Relaxed crystal structures

CaPtSi (P213), relaxed in r2SCAN:
{"group": "P2_13", "cell": {"a": 6.344}, "sites": [["Pt", "4a", 0.0795, 0.0795, 0.0795], ["Ca", "4a", 0.3739, 0.3739, 0.3739], ["Si", "4a", 0.6672, 0.6672, 0.6672]]}

NaPtAs (P213), relaxed in r2SCAN:
{"group": "P2_13", "cell": {"a": 6.452}, "sites": [["Pt", "4a", 0.0903, 0.0903, 0.0903], ["Na", "4a", 0.3728, 0.3728, 0.3728], ["As", "4a", 0.6801, 0.6801, 0.6801]]}

NaBaBi (F-43m), relaxed in r2SCAN:
{"group": "F-43m", "cell": {"a": 8.041}, "sites": [["Na", "4a", 0, 0, 0], ["Ba", "4b", 0.5, 0.5, 0.5], ["Bi", "4c", 0.25, 0.25, 0.25]]}

LiBaBi (P213), relaxed in r2SCAN:
{"group": "P2_13", "cell": {"a": 7.6}, "sites": [["Bi", "4a", 0.0607, 0.0607, 0.0607], ["Ba", "4a", 0.3319, 0.3319, 0.3319], ["Li", "4a", 0.6516, 0.6516, 0.6516]]}

NaPtBi (P213), relaxed in r2SCAN:
{"group": "P2_13", "cell": {"a": 6.832}, "sites": [["Pt", "4a", 0.0534, 0.0534, 0.0534], ["Na", "4a", 0.2994, 0.2994, 0.2994], ["Bi", "4a", 0.7156, 0.7156, 0.7156]]}

KPtBi (P213), relaxed in r2SCAN:
{"group": "P2_13", "cell": {"a": 7.284}, "sites": [["Pt", "4a", 0.0936, 0.0936, 0.0936], ["K", "4a", 0.3559, 0.3559, 0.3559], ["Bi", "4a", 0.6686, 0.6686, 0.6686]]}

KPtPb (P213), relaxed in r2SCAN:
{"group": "P2_13", "cell": {"a": 7.32}, "sites": [["Pt", "4a", 0.0858, 0.0858, 0.0858], ["K", "4a", 0.345, 0.345, 0.345], ["Pb", "4a", 0.6553, 0.6553, 0.6553]]}

CaPtGe (P213), relaxed in r2SCAN:
{"group": "P2_13", "cell": {"a": 6.458}, "sites": [["Pt", "4a", 0.0728, 0.0728, 0.0728], ["Ca", "4a", 0.3742, 0.3742, 0.3742], ["Ge", "4a", 0.6762, 0.6762, 0.6762]]}

KIrBi (P213), relaxed in r2SCAN:
{"group": "P2_13", "cell": {"a": 7.244}, "sites": [["Ir", "4a", 0.0935, 0.0935, 0.0935], ["K", "4a", 0.3533, 0.3533, 0.3533], ["Bi", "4a", 0.6564, 0.6564, 0.6564]]}

KPtSb (P213), relaxed in r2SCAN:
{"group": "P2_13", "cell": {"a": 7.096}, "sites": [["Pt", "4a", 0.0968, 0.0968, 0.0968], ["K", "4a", 0.3616, 0.3616, 0.3616], ["Sb", "4a", 0.6599, 0.6599, 0.6599]]}
